Relaxed structures from a DFT study of Si substituting for Al at the Σ5 (310)[001] symmetric tilt grain boundary in CsCl-type RuAl

They can include metastable forms and reference structures, such as a clean host or a free molecule. Learned potentials proposed many of the starting structures, and made any amorphous part.

A periodic cell (Al77Ru78Si), relaxed in r2SCAN with the first 24 atoms held:
156
Lattice="8.9491 0 0 0 9.4332 0 0 0 25.0331" pbc="T T T"
Ru 1.492 8.683 0.612
Ru 4.475 8.683 0.612
Ru 7.458 8.683 0.612
Al 0 4.099 0.861
Al 2.983 4.099 0.861
Al 5.966 4.099 0.861
Ru 1.492 5.923 1.692
Ru 4.475 5.923 1.692
Ru 7.458 5.923 1.692
Al 0 0.98 1.961
Al 2.983 0.98 1.961
Al 5.966 0.98 1.961
Al 0 8.631 23.527
Al 2.983 8.631 23.527
Al 5.966 8.631 23.527
Ru 1.492 3.82 23.87
Ru 4.475 3.82 23.87
Ru 7.458 3.82 23.87
Al 0 1.786 24.472
Al 2.983 1.786 24.472
Al 5.966 1.786 24.472
Ru 0 6.539 24.729
Ru 2.983 6.539 24.729
Ru 5.966 6.539 24.729
Ru 1.492 2.962 2.547
Ru 4.475 2.962 2.548
Ru 7.458 2.962 2.547
Al 0 7.752 2.636
Al 2.983 7.752 2.635
Al 5.967 7.752 2.635
Al 0.001 4.814 3.625
Al 2.982 4.814 3.626
Al 5.968 4.814 3.626
Ru 1.492 0.108 3.689
Ru 4.475 0.107 3.688
Ru 7.458 0.108 3.689
Al 0.001 2.038 4.542
Al 2.984 2.037 4.542
Al 5.967 2.037 4.542
Ru 1.491 6.723 4.491
Ru 4.475 6.723 4.489
Ru 7.458 6.723 4.491
Ru 1.491 3.881 5.496
Ru 4.475 3.881 5.495
Ru 7.46 3.881 5.496
Al 0.001 8.562 5.553
Al 2.983 8.563 5.552
Al 5.967 8.563 5.552
Ru 1.492 1.055 6.439
Ru 4.476 1.053 6.437
Ru 7.46 1.055 6.439
Al 0.001 5.807 6.377
Al 2.984 5.805 6.375
Al 5.967 5.805 6.375
Al 0.002 2.898 7.408
Al 2.98 2.902 7.398
Al 5.973 2.902 7.398
Ru 1.494 7.639 7.419
Ru 4.476 7.638 7.412
Ru 7.458 7.639 7.419
Ru 1.493 4.836 8.247
Ru 4.477 4.838 8.245
Ru 7.461 4.837 8.247
Al 0.002 0.12 8.29
Al 2.977 0.129 8.307
Al 5.976 0.129 8.307
Ru 4.477 2.001 9.345
Al 0.002 6.643 9.302
Al 2.974 6.625 9.298
Al 5.978 6.625 9.298
Ru 1.467 1.987 9.408
Ru 7.487 1.987 9.408
Al 0.002 3.994 10.015
Al 2.983 3.961 10.016
Al 5.971 3.961 10.016
Ru 1.472 8.538 10.221
Ru 4.477 8.482 10.174
Ru 7.482 8.538 10.221
Si 0.003 0.804 10.993
Al 3.023 0.813 11.011
Al 5.932 0.813 11.011
Ru 1.494 5.644 11.344
Ru 4.477 5.629 11.343
Ru 7.459 5.644 11.344
Al 0.002 7.667 11.992
Al 2.987 7.663 11.961
Al 5.967 7.663 11.961
Ru 0 2.837 12.149
Ru 3.012 2.893 12.203
Ru 5.937 2.893 12.203
Ru 1.477 0.685 13.072
Ru 4.477 0.724 13.136
Ru 7.478 0.683 13.072
Al 0.002 5.306 13.36
Al 2.986 5.318 13.368
Al 5.966 5.319 13.368
Ru 1.487 3.479 14.185
Ru 4.476 3.491 14.224
Ru 7.464 3.479 14.184
Al 0.002 8.43 14.487
Al 2.985 8.429 14.481
Al 5.968 8.429 14.481
Ru 1.492 6.451 15.047
Ru 7.462 6.451 15.047
Al 0.002 1.662 15.131
Al 2.978 1.661 15.138
Al 5.975 1.661 15.138
Ru 4.476 6.452 15.053
Al 0.002 4.6 16.124
Al 2.977 4.605 16.13
Al 5.976 4.606 16.13
Ru 1.493 9.314 16.198
Ru 4.476 9.316 16.2
Ru 7.46 9.314 16.197
Ru 1.493 2.698 16.994
Ru 4.476 2.7 16.996
Ru 7.46 2.698 16.994
Al 0.002 7.383 17.05
Al 2.984 7.384 17.05
Al 5.968 7.384 17.05
Ru 1.492 5.545 17.998
Ru 4.476 5.544 17.999
Ru 7.46 5.545 17.998
Al 0.001 0.87 18.061
Al 2.984 0.869 18.062
Al 5.968 0.869 18.062
Al 0.001 3.626 18.88
Al 2.983 3.626 18.881
Al 5.968 3.626 18.881
Ru 1.492 8.38 18.941
Ru 4.475 8.379 18.942
Ru 7.458 8.38 18.941
Ru 1.492 1.8 19.923
Ru 4.475 1.801 19.923
Ru 7.458 1.8 19.923
Al 0.001 6.534 19.903
Al 2.983 6.533 19.903
Al 5.967 6.533 19.902
Ru 1.491 4.601 20.755
Ru 4.475 4.601 20.755
Ru 7.458 4.601 20.755
Al 0 9.311 20.813
Al 2.983 9.311 20.814
Al 5.967 9.311 20.814
Al 0 2.822 21.814
Al 2.983 2.822 21.814
Al 5.967 2.822 21.814
Ru 1.492 7.445 21.866
Ru 4.475 7.445 21.866
Ru 7.458 7.445 21.866
Al 0 5.484 22.528
Al 2.983 5.484 22.528
Al 5.967 5.484 22.528
Ru 1.492 0.951 22.697
Ru 4.475 0.951 22.697
Ru 7.458 0.951 22.697

A periodic cell (Al77Ru78Si), relaxed in r2SCAN with the first 24 atoms held:
156
Lattice="8.9491 0 0 0 9.4332 0 0 0 25.0331" pbc="T T T"
Ru 1.492 8.683 0.612
Ru 4.475 8.683 0.612
Ru 7.458 8.683 0.612
Al 0 4.099 0.861
Al 2.983 4.099 0.861
Al 5.966 4.099 0.861
Ru 1.492 5.923 1.692
Ru 4.475 5.923 1.692
Ru 7.458 5.923 1.692
Al 0 0.98 1.961
Al 2.983 0.98 1.961
Al 5.966 0.98 1.961
Al 0 8.631 23.527
Al 2.983 8.631 23.527
Al 5.966 8.631 23.527
Ru 1.492 3.82 23.87
Ru 4.475 3.82 23.87
Ru 7.458 3.82 23.87
Al 0 1.786 24.472
Al 2.983 1.786 24.472
Al 5.966 1.786 24.472
Ru 0 6.539 24.729
Ru 2.983 6.539 24.729
Ru 5.966 6.539 24.729
Ru 1.492 2.959 2.546
Ru 4.475 2.958 2.544
Ru 7.458 2.959 2.546
Al 0 7.75 2.634
Al 2.982 7.749 2.636
Al 5.967 7.749 2.635
Al 0 4.807 3.625
Al 2.984 4.807 3.624
Al 5.966 4.807 3.624
Ru 1.492 0.102 3.688
Ru 4.475 0.101 3.686
Ru 7.458 0.102 3.688
Al 0.001 2.029 4.541
Al 2.984 2.029 4.542
Al 5.966 2.029 4.542
Ru 1.49 6.713 4.49
Ru 4.475 6.713 4.49
Ru 7.459 6.713 4.49
Ru 1.493 3.87 5.494
Ru 4.475 3.87 5.494
Ru 7.458 3.87 5.494
Al 0.001 8.55 5.55
Al 2.984 8.551 5.549
Al 5.966 8.551 5.549
Ru 1.492 1.038 6.439
Ru 4.476 1.04 6.435
Ru 7.46 1.038 6.439
Al 0.001 5.782 6.383
Al 2.976 5.79 6.373
Al 5.975 5.791 6.372
Al 0.002 2.879 7.374
Al 2.978 2.884 7.397
Al 5.974 2.884 7.397
Ru 1.492 7.617 7.408
Ru 4.476 7.62 7.408
Ru 7.46 7.617 7.408
Ru 4.476 4.822 8.231
Al 0.002 0.116 8.31
Al 2.978 0.11 8.304
Al 5.974 0.11 8.304
Ru 1.474 4.799 8.284
Ru 7.479 4.799 8.285
Ru 4.477 1.966 9.348
Al 0.002 6.617 9.282
Al 2.983 6.602 9.289
Al 5.969 6.603 9.289
Ru 1.466 2.013 9.392
Ru 7.488 2.012 9.391
Si 0.002 3.947 9.961
Al 3.022 3.934 10.008
Al 5.931 3.934 10.008
Ru 1.493 8.472 10.186
Ru 4.477 8.472 10.183
Ru 7.461 8.473 10.186
Al 0.003 0.773 11.049
Al 2.985 0.794 11.018
Al 5.969 0.794 11.018
Ru 1.471 5.553 11.306
Ru 4.476 5.616 11.346
Ru 7.482 5.553 11.306
Al 0.002 7.607 11.946
Al 2.978 7.631 11.95
Al 5.975 7.631 11.95
Ru 0 2.953 12.099
Ru 3.009 2.9 12.205
Ru 5.942 2.901 12.205
Ru 1.497 0.779 13.133
Ru 4.478 0.771 13.138
Ru 7.458 0.779 13.133
Al 0.002 5.341 13.383
Al 2.97 5.341 13.37
Al 5.984 5.342 13.37
Ru 1.485 3.515 14.184
Ru 4.476 3.524 14.211
Ru 7.466 3.515 14.185
Al 0.002 8.469 14.463
Al 2.978 8.468 14.466
Al 5.975 8.468 14.466
Ru 4.477 6.487 15.041
Al 0.002 1.696 15.143
Al 2.98 1.697 15.148
Al 5.973 1.697 15.148
Ru 1.491 6.491 15.062
Ru 7.462 6.491 15.063
Al 0.002 4.629 16.128
Al 2.977 4.634 16.126
Al 5.976 4.634 16.126
Ru 1.493 9.34 16.201
Ru 4.477 9.34 16.195
Ru 7.461 9.34 16.201
Ru 1.493 2.726 17
Ru 4.477 2.728 16.997
Ru 7.46 2.726 17
Al 2.987 7.409 17.047
Al 5.965 7.409 17.047
Al 0.002 7.41 17.051
Ru 1.493 5.566 18.003
Ru 4.476 5.565 17.997
Ru 7.46 5.566 18.003
Al 0.002 0.889 18.062
Al 2.986 0.888 18.06
Al 5.966 0.888 18.06
Al 0.001 3.644 18.884
Al 2.984 3.645 18.883
Al 5.967 3.645 18.883
Ru 1.493 8.396 18.942
Ru 4.475 8.397 18.941
Ru 7.458 8.396 18.942
Ru 1.493 1.813 19.924
Ru 4.475 1.814 19.923
Ru 7.457 1.813 19.924
Al 0.001 6.547 19.905
Al 2.985 6.546 19.903
Al 5.965 6.546 19.903
Ru 1.492 4.611 20.756
Ru 4.475 4.612 20.756
Ru 7.458 4.611 20.756
Al 0 9.322 20.814
Al 2.984 9.321 20.814
Al 5.966 9.321 20.814
Al 0 2.828 21.815
Al 2.984 2.829 21.816
Al 5.966 2.829 21.815
Ru 1.492 7.451 21.865
Ru 4.475 7.451 21.865
Ru 7.458 7.452 21.865
Al 0 5.489 22.529
Al 2.983 5.49 22.529
Al 5.966 5.49 22.529
Ru 1.492 0.954 22.697
Ru 4.475 0.954 22.697
Ru 7.458 0.954 22.697

A periodic cell (Al77Ru78Si), relaxed in r2SCAN with the first 24 atoms held:
156
Lattice="8.9491 0 0 0 9.4332 0 0 0 25.0331" pbc="T T T"
Ru 1.492 8.683 0.612
Ru 4.475 8.683 0.612
Ru 7.458 8.683 0.612
Al 0 4.099 0.861
Al 2.983 4.099 0.861
Al 5.966 4.099 0.861
Ru 1.492 5.923 1.692
Ru 4.475 5.923 1.692
Ru 7.458 5.923 1.692
Al 0 0.98 1.961
Al 2.983 0.98 1.961
Al 5.966 0.98 1.961
Al 0 8.631 23.527
Al 2.983 8.631 23.527
Al 5.966 8.631 23.527
Ru 1.492 3.82 23.87
Ru 4.475 3.82 23.87
Ru 7.458 3.82 23.87
Al 0 1.786 24.472
Al 2.983 1.786 24.472
Al 5.966 1.786 24.472
Ru 0 6.539 24.729
Ru 2.983 6.539 24.729
Ru 5.966 6.539 24.729
Ru 1.491 2.96 2.548
Ru 4.475 2.959 2.546
Ru 7.458 2.959 2.548
Al 0 7.749 2.635
Al 2.983 7.75 2.635
Al 5.966 7.75 2.635
Al 0 4.807 3.627
Al 2.983 4.807 3.626
Al 5.966 4.807 3.626
Ru 1.491 0.102 3.688
Ru 4.475 0.102 3.689
Ru 7.458 0.102 3.688
Al 0.001 2.03 4.544
Al 2.983 2.029 4.543
Al 5.968 2.029 4.543
Ru 1.491 6.715 4.49
Ru 4.475 6.716 4.49
Ru 7.458 6.715 4.49
Ru 1.493 3.871 5.497
Ru 4.475 3.869 5.494
Ru 7.458 3.871 5.497
Al 0.001 8.55 5.553
Al 2.981 8.55 5.552
Al 5.969 8.551 5.552
Ru 1.493 1.037 6.438
Ru 4.476 1.037 6.438
Ru 7.459 1.037 6.438
Al 0.001 5.792 6.375
Al 2.984 5.792 6.374
Al 5.967 5.792 6.374
Al 0.002 2.884 7.395
Al 2.985 2.883 7.4
Al 5.968 2.883 7.4
Ru 1.491 7.619 7.419
Ru 4.476 7.623 7.41
Ru 7.46 7.619 7.418
Ru 4.477 4.818 8.243
Al 0.002 0.104 8.31
Al 2.985 0.107 8.312
Al 5.968 0.107 8.312
Ru 1.493 4.824 8.254
Ru 7.46 4.824 8.254
Al 0.002 6.599 9.316
Al 2.986 6.607 9.295
Al 5.966 6.607 9.295
Ru 1.491 1.97 9.358
Ru 4.477 1.982 9.374
Ru 7.463 1.97 9.359
Al 0.002 3.937 9.999
Al 2.977 3.941 10.015
Al 5.977 3.941 10.015
Ru 1.489 8.46 10.206
Ru 4.477 8.473 10.193
Ru 7.465 8.46 10.206
Al 0.003 0.789 11.026
Al 2.98 0.789 11.025
Al 5.974 0.789 11.025
Ru 4.477 5.614 11.305
Ru 1.472 5.582 11.441
Ru 7.481 5.581 11.441
Al 0.002 7.62 11.995
Al 2.993 7.633 11.967
Al 5.96 7.633 11.967
Ru -0.001 2.91 12.18
Ru 3.029 2.894 12.209
Ru 5.922 2.894 12.209
Ru 4.478 0.736 13.143
Ru 1.491 0.788 13.143
Ru 7.464 0.789 13.143
Si 0.002 5.275 13.388
Al 3.065 5.322 13.373
Al 5.889 5.322 13.373
Ru 1.489 3.545 14.181
Ru 4.476 3.486 14.249
Ru 7.462 3.545 14.182
Al 0.002 8.501 14.468
Al 2.983 8.46 14.476
Al 5.97 8.46 14.476
Ru 1.469 6.465 14.94
Ru 7.485 6.464 14.941
Ru 4.477 6.484 15.086
Al 0.002 1.71 15.153
Al 2.974 1.679 15.161
Al 5.979 1.679 15.161
Al 0.002 4.626 16.137
Al 2.976 4.636 16.134
Al 5.976 4.636 16.134
Ru 1.491 9.327 16.2
Ru 4.477 9.329 16.207
Ru 7.463 9.327 16.2
Ru 1.495 2.725 16.999
Ru 4.476 2.722 17.008
Ru 7.458 2.725 16.999
Al 0.002 7.394 17.022
Al 2.977 7.403 17.05
Al 5.975 7.403 17.05
Ru 1.49 5.567 17.988
Ru 4.476 5.564 18.003
Ru 7.463 5.567 17.988
Al 0.002 0.889 18.059
Al 2.983 0.885 18.064
Al 5.969 0.885 18.064
Al 0.001 3.643 18.883
Al 2.983 3.644 18.885
Al 5.968 3.644 18.885
Ru 1.488 8.391 18.937
Ru 4.475 8.393 18.943
Ru 7.462 8.391 18.937
Ru 1.492 1.812 19.923
Ru 4.475 1.811 19.927
Ru 7.458 1.812 19.923
Al 0.001 6.545 19.902
Al 2.982 6.545 19.903
Al 5.969 6.545 19.903
Ru 1.491 4.613 20.754
Ru 4.475 4.61 20.757
Ru 7.458 4.613 20.754
Al 0 9.32 20.813
Al 2.98 9.319 20.813
Al 5.97 9.319 20.813
Al 0.001 2.828 21.813
Al 2.981 2.829 21.815
Al 5.969 2.829 21.815
Ru 1.492 7.451 21.866
Ru 4.475 7.451 21.864
Ru 7.458 7.451 21.866
Al 0 5.489 22.529
Al 2.983 5.489 22.529
Al 5.967 5.489 22.529
Ru 1.492 0.954 22.697
Ru 4.475 0.954 22.697
Ru 7.458 0.954 22.697

A periodic cell (Al77Ru78Si), relaxed in r2SCAN with the first 24 atoms held:
156
Lattice="8.9491 0 0 0 9.4332 0 0 0 25.0331" pbc="T T T"
Ru 1.492 8.683 0.612
Ru 4.475 8.683 0.612
Ru 7.458 8.683 0.612
Al 0 4.099 0.861
Al 2.983 4.099 0.861
Al 5.966 4.099 0.861
Ru 1.492 5.923 1.692
Ru 4.475 5.923 1.692
Ru 7.458 5.923 1.692
Al 0 0.98 1.961
Al 2.983 0.98 1.961
Al 5.966 0.98 1.961
Al 0 8.631 23.527
Al 2.983 8.631 23.527
Al 5.966 8.631 23.527
Ru 1.492 3.82 23.87
Ru 4.475 3.82 23.87
Ru 7.458 3.82 23.87
Al 0 1.786 24.472
Al 2.983 1.786 24.472
Al 5.966 1.786 24.472
Ru 0 6.539 24.729
Ru 2.983 6.539 24.729
Ru 5.966 6.539 24.729
Ru 1.492 2.959 2.547
Ru 4.475 2.959 2.547
Ru 7.458 2.959 2.547
Al 0 7.75 2.635
Al 2.983 7.75 2.635
Al 5.966 7.75 2.635
Al 0 4.808 3.626
Al 2.983 4.808 3.625
Al 5.966 4.808 3.625
Ru 1.492 0.102 3.689
Ru 4.475 0.102 3.689
Ru 7.458 0.102 3.689
Al 0.001 2.03 4.543
Al 2.984 2.029 4.543
Al 5.966 2.029 4.543
Ru 1.491 6.715 4.49
Ru 4.475 6.716 4.49
Ru 7.458 6.715 4.49
Ru 1.493 3.871 5.495
Ru 4.475 3.871 5.495
Ru 7.458 3.871 5.495
Al 0.001 8.551 5.553
Al 2.983 8.551 5.553
Al 5.967 8.551 5.553
Ru 1.493 1.038 6.437
Ru 4.476 1.037 6.438
Ru 7.459 1.039 6.437
Al 0.001 5.793 6.374
Al 2.984 5.793 6.375
Al 5.967 5.793 6.375
Al 0.002 2.886 7.397
Al 2.986 2.885 7.398
Al 5.966 2.885 7.398
Ru 1.491 7.622 7.418
Ru 4.476 7.623 7.415
Ru 7.46 7.622 7.417
Ru 1.493 4.822 8.246
Ru 4.477 4.822 8.247
Ru 7.46 4.822 8.246
Al 0.002 0.109 8.312
Al 2.981 0.109 8.314
Al 5.972 0.109 8.314
Al 0.002 6.606 9.312
Al 2.983 6.607 9.303
Al 5.969 6.607 9.302
Ru 1.494 1.98 9.36
Ru 4.477 1.976 9.364
Ru 7.461 1.98 9.36
Al 0.002 3.942 10.017
Al 2.982 3.94 10.015
Al 5.971 3.94 10.015
Ru 1.487 8.47 10.207
Ru 4.477 8.476 10.193
Ru 7.467 8.47 10.207
Al 0.003 0.798 11.016
Al 2.977 0.794 11.028
Al 5.979 0.794 11.028
Ru 4.477 5.595 11.349
Ru 1.491 5.616 11.351
Ru 7.462 5.616 11.351
Al 2.988 7.632 11.959
Al 5.965 7.632 11.959
Al 0.002 7.665 12.037
Ru 0 2.886 12.207
Ru 2.972 2.893 12.211
Ru 5.978 2.893 12.212
Ru 4.477 0.762 13.138
Ru 1.473 0.699 13.164
Ru 7.482 0.698 13.164
Al 0.002 5.294 13.354
Al 2.984 5.327 13.378
Al 5.969 5.327 13.378
Ru 1.492 3.507 14.219
Ru 4.476 3.509 14.215
Ru 7.459 3.507 14.219
Si 0.002 8.479 14.522
Al 3.031 8.454 14.468
Al 5.922 8.454 14.468
Ru 1.467 6.531 14.998
Ru 7.486 6.531 14.998
Ru 4.476 6.464 15.066
Al 0.002 1.696 15.16
Al 2.985 1.683 15.155
Al 5.968 1.683 15.155
Al 0.002 4.642 16.126
Al 2.975 4.63 16.135
Al 5.978 4.63 16.135
Ru 1.478 9.312 16.157
Ru 4.476 9.333 16.215
Ru 7.474 9.312 16.157
Ru 1.492 2.717 17.004
Ru 4.476 2.72 17.003
Ru 7.461 2.718 17.004
Al 2.978 7.402 17.048
Al 5.974 7.402 17.048
Al 0.002 7.4 17.067
Al 0.001 0.875 18.05
Ru 1.492 5.564 17.994
Ru 4.476 5.564 18
Ru 7.46 5.564 17.994
Al 2.978 0.885 18.063
Al 5.974 0.885 18.063
Al 0.001 3.642 18.883
Al 2.984 3.642 18.885
Al 5.967 3.642 18.885
Ru 1.493 8.394 18.939
Ru 4.475 8.393 18.941
Ru 7.458 8.394 18.939
Ru 1.489 1.81 19.922
Ru 4.475 1.81 19.924
Ru 7.461 1.81 19.923
Al 0.001 6.546 19.903
Al 2.984 6.544 19.903
Al 5.966 6.544 19.903
Ru 1.492 4.611 20.755
Ru 4.475 4.609 20.757
Ru 7.458 4.611 20.755
Al 0.001 9.319 20.813
Al 2.983 9.319 20.814
Al 5.966 9.319 20.814
Al 0.001 2.828 21.815
Al 2.982 2.827 21.813
Al 5.968 2.827 21.814
Ru 1.492 7.451 21.864
Ru 4.475 7.45 21.866
Ru 7.458 7.451 21.864
Al 0 5.49 22.528
Al 2.983 5.489 22.529
Al 5.967 5.489 22.529
Ru 1.492 0.954 22.698
Ru 4.475 0.954 22.697
Ru 7.458 0.954 22.698

A periodic cell (Al77Ru78Si), relaxed in r2SCAN with the first 24 atoms held:
156
Lattice="8.9491 0 0 0 9.4332 0 0 0 25.0331" pbc="T T T"
Ru 1.492 8.683 0.612
Ru 4.475 8.683 0.612
Ru 7.458 8.683 0.612
Al 0 4.099 0.861
Al 2.983 4.099 0.861
Al 5.966 4.099 0.861
Ru 1.492 5.923 1.692
Ru 4.475 5.923 1.692
Ru 7.458 5.923 1.692
Al 0 0.98 1.961
Al 2.983 0.98 1.961
Al 5.966 0.98 1.961
Al 0 8.631 23.527
Al 2.983 8.631 23.527
Al 5.966 8.631 23.527
Ru 1.492 3.82 23.87
Ru 4.475 3.82 23.87
Ru 7.458 3.82 23.87
Al 0 1.786 24.472
Al 2.983 1.786 24.472
Al 5.966 1.786 24.472
Ru 0 6.539 24.729
Ru 2.983 6.539 24.729
Ru 5.966 6.539 24.729
Ru 1.492 2.959 2.545
Ru 4.475 2.959 2.546
Ru 7.458 2.959 2.545
Al 0 7.75 2.633
Al 2.983 7.751 2.633
Al 5.966 7.751 2.633
Al 0 4.807 3.624
Al 2.983 4.808 3.624
Al 5.966 4.807 3.624
Ru 1.491 0.102 3.688
Ru 4.475 0.102 3.688
Ru 7.458 0.102 3.688
Al 0.001 2.03 4.541
Al 2.984 2.029 4.541
Al 5.966 2.029 4.541
Ru 1.492 6.716 4.487
Ru 4.474 6.716 4.487
Ru 7.457 6.716 4.487
Ru 1.493 3.87 5.493
Ru 4.475 3.87 5.493
Ru 7.458 3.87 5.493
Al 0 8.551 5.551
Al 2.984 8.551 5.551
Al 5.966 8.551 5.551
Ru 1.493 1.038 6.435
Ru 4.476 1.038 6.436
Ru 7.459 1.038 6.435
Al 0.001 5.795 6.369
Al 2.986 5.795 6.37
Al 5.965 5.795 6.37
Al 0.002 2.884 7.395
Al 2.986 2.882 7.397
Al 5.966 2.882 7.398
Ru 1.494 7.623 7.413
Ru 4.476 7.623 7.415
Ru 7.457 7.623 7.413
Ru 1.497 4.822 8.235
Ru 4.477 4.821 8.242
Ru 7.457 4.822 8.235
Al 0.002 0.111 8.311
Al 2.984 0.112 8.312
Al 5.969 0.112 8.312
Al 0.002 6.607 9.292
Al 2.988 6.606 9.301
Al 5.965 6.606 9.301
Ru 1.493 1.978 9.366
Ru 4.477 1.973 9.363
Ru 7.461 1.979 9.366
Al 0.002 3.946 9.994
Al 2.985 3.938 10.008
Al 5.968 3.938 10.008
Ru 1.494 8.475 10.195
Ru 4.477 8.481 10.197
Ru 7.46 8.475 10.195
Al 0.003 0.792 11.041
Al 2.975 0.799 11.041
Al 5.98 0.799 11.041
Ru 1.492 5.6 11.334
Ru 7.461 5.601 11.334
Ru 4.476 5.591 11.358
Al 0.002 7.614 11.951
Al 2.993 7.619 11.957
Al 5.96 7.619 11.957
Ru 0 2.919 12.19
Ru 2.935 2.914 12.214
Ru 6.015 2.914 12.214
Ru 4.477 0.757 13.142
Ru 1.464 0.813 13.198
Ru 7.491 0.813 13.198
Al 0.002 5.315 13.379
Al 2.957 5.317 13.383
Al 5.996 5.316 13.383
Ru 4.476 3.521 14.199
Ru 1.454 3.468 14.257
Ru 7.498 3.468 14.257
Al 0.002 8.453 14.459
Al 2.984 8.467 14.472
Al 5.969 8.467 14.472
Ru 4.476 6.481 15.038
Ru 1.491 6.488 15.051
Ru 7.462 6.488 15.051
Si 0.002 1.675 15.193
Al 3.021 1.69 15.159
Al 5.931 1.69 15.159
Al 2.982 4.627 16.134
Al 5.97 4.627 16.134
Al 0.002 4.667 16.151
Ru 4.476 9.324 16.209
Ru 1.472 9.372 16.176
Ru 7.481 9.371 16.176
Ru 1.464 2.705 16.982
Ru 4.477 2.726 17.012
Ru 7.489 2.705 16.982
Al 2.98 7.405 17.046
Al 5.973 7.405 17.046
Al 0.002 7.42 17.052
Ru 1.495 5.565 18.004
Ru 4.476 5.564 17.999
Ru 7.458 5.565 18.004
Al 0.002 0.867 18.095
Al 2.978 0.885 18.059
Al 5.974 0.885 18.059
Al 0.001 3.642 18.885
Al 2.979 3.642 18.883
Al 5.972 3.643 18.883
Ru 1.496 8.391 18.941
Ru 4.475 8.396 18.941
Ru 7.455 8.391 18.941
Ru 1.494 1.814 19.928
Ru 4.475 1.812 19.921
Ru 7.456 1.814 19.928
Al 0.001 6.545 19.906
Al 2.988 6.545 19.907
Al 5.963 6.545 19.906
Ru 1.492 4.61 20.757
Ru 4.475 4.609 20.756
Ru 7.458 4.61 20.757
Al 0 9.319 20.815
Al 2.985 9.32 20.815
Al 5.965 9.32 20.815
Al 0.001 2.828 21.817
Al 2.985 2.827 21.816
Al 5.965 2.827 21.816
Ru 4.475 7.45 21.868
Ru 1.492 7.451 21.865
Ru 7.457 7.451 21.865
Al 0 5.49 22.53
Al 2.983 5.489 22.53
Al 5.966 5.489 22.53
Ru 1.492 0.954 22.698
Ru 4.475 0.954 22.698
Ru 7.458 0.954 22.698
